Relaxed crystal structures

Ba8V7O22 (C2/m), relaxed in r2SCAN+U+rVV10:
{"group": "C2/m", "cell": {"a": 9.979, "b": 5.743, "c": 19.38, "beta": 100.34}, "sites": [["Ba", "4i", 0.1194, 0, 0.3157], ["Ba", "4i", 0.1804, 0, 0.5432], ["Ba", "4i", 0.3169, 0, 0.9521], ["Ba", "4i", 0.3912, 0, 0.1676], ["V", "2a", 0, 0, 0], ["V", "4i", 0.046, 0, 0.1339], ["V", "4i", 0.2544, 0, 0.7674], ["V", "4i", 0.463, 0, 0.3963], ["O", "4i", 0.0982, 0, 0.7996], ["O", "4i", 0.1721, 0, 0.0617], ["O", "4i", 0.2561, 0, 0.6793], ["O", "4i", 0.3172, 0, 0.4318], ["O", "4i", 0.4114, 0, 0.308], ["O", "8j", 0.0535, 0.2269, 0.934], ["O", "8j", 0.0551, 0.2551, 0.4244], ["O", "8j", 0.1497, 0.2507, 0.1922]]}

VO2 (C2/m), relaxed in r2SCAN+U+rVV10:
{"group": "C2/m", "cell": {"a": 12.012, "b": 3.648, "c": 6.454, "beta": 106.6}, "sites": [["V", "4i", 0.1015, 0, 0.1857], ["V", "4i", 0.1925, 0, 0.7683], ["O", "4i", 0.0605, 0, 0.8722], ["O", "4i", 0.1335, 0, 0.5066], ["O", "4i", 0.2694, 0, 0.1571], ["O", "4i", 0.3623, 0, 0.7891]]}

Ba2V3O9 (P21), relaxed in r2SCAN+U+rVV10:
{"group": "P2_1", "cell": {"a": 8.138, "b": 5.915, "c": 9.272, "beta": 114.24}, "sites": [["Ba", "2a", 0.194, 0, 0.0886], ["Ba", "2a", 0.2147, 0.4744, 0.7351], ["V", "2a", 0.0752, 0.5011, 0.3147], ["V", "2a", 0.4724, 0.4935, 0.1761], ["V", "2a", 0.481, 0.2123, 0.4897], ["O", "2a", 0.0144, 0.7221, 0.1889], ["O", "2a", 0.0007, 0.2684, 0.201], ["O", "2a", 0.0321, 1.0346, 0.5681], ["O", "2a", 0.2563, 0.4854, 0.0478], ["O", "2a", 0.318, 0.4862, 0.4352], ["O", "2a", 0.3355, 0.0013, 0.4283], ["O", "2a", 0.3989, 1.0104, 0.9248], ["O", "2a", 0.482, 0.7473, 0.7071], ["O", "2a", 0.4944, 0.2371, 0.7073]]}

V6O13 (C2/m), relaxed in r2SCAN+U+rVV10:
{"group": "C2/m", "cell": {"a": 11.893, "b": 3.656, "c": 10.109, "beta": 100.81}, "sites": [["V", "4i", 0.0869, 0, 0.6378], ["V", "4i", 0.1474, 0, 0.0016], ["V", "4i", 0.2124, 0, 0.3643], ["O", "2a", 0, 0, 0], ["O", "4i", 0.0611, 0, 0.4074], ["O", "4i", 0.1138, 0, 0.8033], ["O", "4i", 0.1774, 0, 0.1985], ["O", "4i", 0.2485, 0, 0.5909], ["O", "4i", 0.3198, 0, 0.9992], ["O", "4i", 0.3808, 0, 0.386]]}

Ba2VO4 (P21/c), relaxed in r2SCAN+U+rVV10:
{"group": "P2_1/c", "cell": {"a": 6.072, "b": 7.663, "c": 11.595, "beta": 118.06}, "sites": [["Ba", "4e", 0.0299, 0.0033, 0.3039], ["Ba", "4e", 0.318, 0.6542, 0.577], ["V", "4e", 0.3392, 0.2193, 0.5812], ["O", "4e", 0.1409, 0.179, 0.136], ["O", "4e", 0.24, 0.1737, 0.9253], ["O", "4e", 0.2967, 0.5092, 0.0852], ["O", "4e", 0.3353, 0.7357, 0.3334]]}

Ba3VO5 (I4/mcm), relaxed in r2SCAN+U+rVV10:
{"group": "I4/mcm", "cell": {"a": 7.219, "c": 11.859}, "sites": [["Ba", "4a", 0, 0, 0.25], ["Ba", "8h", 0.1783, 0.6783, 0], ["V", "4b", 0, 0.5, 0.25], ["O", "4c", 0, 0, 0], ["O", "16l", 0.1367, 0.6367, 0.344]]}

V4O7 (P-1), relaxed in r2SCAN+U+rVV10:
{"group": "P-1", "cell": {"a": 5.539, "b": 6.835, "c": 6.946, "alpha": 63.35, "beta": 71.62, "gamma": 76.53}, "sites": [["V", "2i", 0.1932, 0.0976, 0.2566], ["V", "2i", 0.1867, 0.1022, 0.7542], ["V", "2i", 0.2754, 0.632, 0.5922], ["V", "2i", 0.2777, 0.626, 0.0894], ["O", "2i", 0.0302, 0.1695, 0.0154], ["O", "2i", 0.0853, 0.3997, 0.2526], ["O", "2i", 0.166, 0.773, 0.3017], ["O", "2i", 0.2017, 0.9439, 0.5726], ["O", "2i", 0.3577, 0.33, 0.5919], ["O", "2i", 0.4031, 0.5244, 0.8501], ["O", "2i", 0.4528, 0.8904, 0.8713]]}
